Relaxed crystal structures

K2Ag2HfTe4 (C222), relaxed in r2SCAN+rVV10:
{"group": "C222", "cell": {"a": 6.384, "b": 14.586, "c": 6.374}, "sites": [["K", "4k", 0.25, 0.25, 0.251], ["Ag", "2a", 0, 0, 0], ["Ag", "2c", 0.5, 0, 0.5], ["Hf", "2b", 0, 0.5, 0], ["Te", "8l", 0.2424, 0.3865, 0.7577]]}

K2Ag2TiS4 (C222), relaxed in r2SCAN+rVV10:
{"group": "C222", "cell": {"a": 5.891, "b": 12.829, "c": 5.856}, "sites": [["K", "4k", 0.25, 0.25, 0.2632], ["Ag", "2a", 0, 0, 0], ["Ag", "2c", 0.5, 0, 0.5], ["Ti", "2b", 0, 0.5, 0], ["S", "8l", 0.2182, 0.3899, 0.7819]]}

K2Cu2TiS4 (C222), relaxed in r2SCAN+rVV10:
{"group": "C222", "cell": {"a": 5.498, "b": 12.706, "c": 5.494}, "sites": [["K", "4k", 0.25, 0.25, 0.2599], ["Cu", "2a", 0, 0, 0], ["Cu", "2c", 0.5, 0, 0.5], ["Ti", "2b", 0, 0.5, 0], ["S", "8l", 0.2415, 0.3989, 0.759]]}

K2Na2PdH4 (I4/mmm), relaxed in r2SCAN+rVV10:
{"group": "I4/mmm", "cell": {"a": 3.733, "c": 22.492}, "sites": [["Pd", "2a", 0, 0, 0], ["H", "4e", 0, 0, 0.0741], ["K", "4e", 0, 0, 0.1877], ["H", "4e", 0, 0, 0.317], ["Na", "4e", 0, 0, 0.4309]]}

Rb2K2PdH4 (I4/mmm), relaxed in r2SCAN+rVV10:
{"group": "I4/mmm", "cell": {"a": 4.123, "c": 24.085}, "sites": [["Pd", "2a", 0, 0, 0], ["H", "4e", 0, 0, 0.07], ["Rb", "4e", 0, 0, 0.1882], ["H", "4e", 0, 0, 0.3124], ["K", "4e", 0, 0, 0.4315]]}

Rb2K2PtH4 (I4/mmm), relaxed in r2SCAN+rVV10:
{"group": "I4/mmm", "cell": {"a": 4.129, "c": 23.807}, "sites": [["Pt", "2a", 0, 0, 0], ["H", "4e", 0, 0, 0.0698], ["Rb", "4e", 0, 0, 0.1875], ["H", "4e", 0, 0, 0.3128], ["K", "4e", 0, 0, 0.4337]]}

K2Na2PdH4 (I4mm), relaxed in r2SCAN+rVV10:
{"group": "I4mm", "cell": {"a": 3.791, "c": 22.037}, "sites": [["Pd", "2a", 0, 0, 0], ["H", "2a", 0, 0, 0.075], ["Na", "2a", 0, 0, 0.1759], ["H", "2a", 0, 0, 0.2873], ["K", "2a", 0, 0, 0.4201], ["Na", "2a", 0, 0, 0.5684], ["H", "2a", 0, 0, 0.6735], ["K", "2a", 0, 0, 0.7933], ["H", "2a", 0, 0, 0.9219]]}

K2Ag2HfS4 (C222), relaxed in r2SCAN+rVV10:
{"group": "C222", "cell": {"a": 5.967, "b": 13.047, "c": 5.945}, "sites": [["K", "4k", 0.25, 0.25, 0.2639], ["Ag", "2a", 0, 0, 0], ["Ag", "2c", 0.5, 0, 0.5], ["Hf", "2b", 0, 0.5, 0], ["S", "8l", 0.2273, 0.3887, 0.7726]]}

Rb2K2NiH4 (I4/mmm), relaxed in r2SCAN+rVV10:
{"group": "I4/mmm", "cell": {"a": 4.087, "c": 23.686}, "sites": [["Ni", "2a", 0, 0, 0], ["H", "4e", 0, 0, 0.0658], ["Rb", "4e", 0, 0, 0.1866], ["H", "4e", 0, 0, 0.3127], ["K", "4e", 0, 0, 0.4322]]}

K2Cu2GeS4 (C222), relaxed in r2SCAN+rVV10:
{"group": "C222", "cell": {"a": 5.651, "b": 12.531, "c": 5.568}, "sites": [["K", "4k", 0.25, 0.25, 0.2549], ["Cu", "2a", 0, 0, 0], ["Cu", "2c", 0.5, 0, 0.5], ["Ge", "2b", 0, 0.5, 0], ["S", "8l", 0.2311, 0.398, 0.7692]]}

K2Cu2HfS4 (C222), relaxed in r2SCAN+rVV10:
{"group": "C222", "cell": {"a": 5.603, "b": 12.866, "c": 5.604}, "sites": [["K", "4k", 0.25, 0.25, 0.262], ["Cu", "2a", 0, 0, 0], ["Cu", "2c", 0.5, 0, 0.5], ["Hf", "2b", 0, 0.5, 0], ["S", "8l", 0.25, 0.3975, 0.7506]]}

K2Li2PdH4 (I4/mmm), relaxed in r2SCAN:
{"group": "I4/mmm", "cell": {"a": 3.955, "c": 16.766}, "sites": [["Pd", "2a", 0, 0, 0], ["H", "4e", 0, 0, 0.1009], ["Li", "4e", 0, 0, 0.2157], ["K", "4e", 0, 0, 0.3978], ["H", "4d", 0, 0.5, 0.25]]}

K2Na2PdH4 (Cmcm), relaxed in r2SCAN+rVV10:
{"group": "Cmcm", "cell": {"a": 5.341, "b": 21.932, "c": 5.382}, "sites": [["Pd", "4c", 0, 0.2547, 0.25], ["H", "4c", 0, 0.3324, 0.25], ["Na", "4c", 0, 0.4418, 0.25], ["H", "4c", 0, 0.5467, 0.25], ["K", "4c", 0, 0.6722, 0.25], ["Na", "4c", 0, 0.8204, 0.25], ["H", "4c", 0, 0.931, 0.25], ["K", "4c", 0, 0.0581, 0.25], ["H", "4c", 0, 0.1784, 0.25]]}
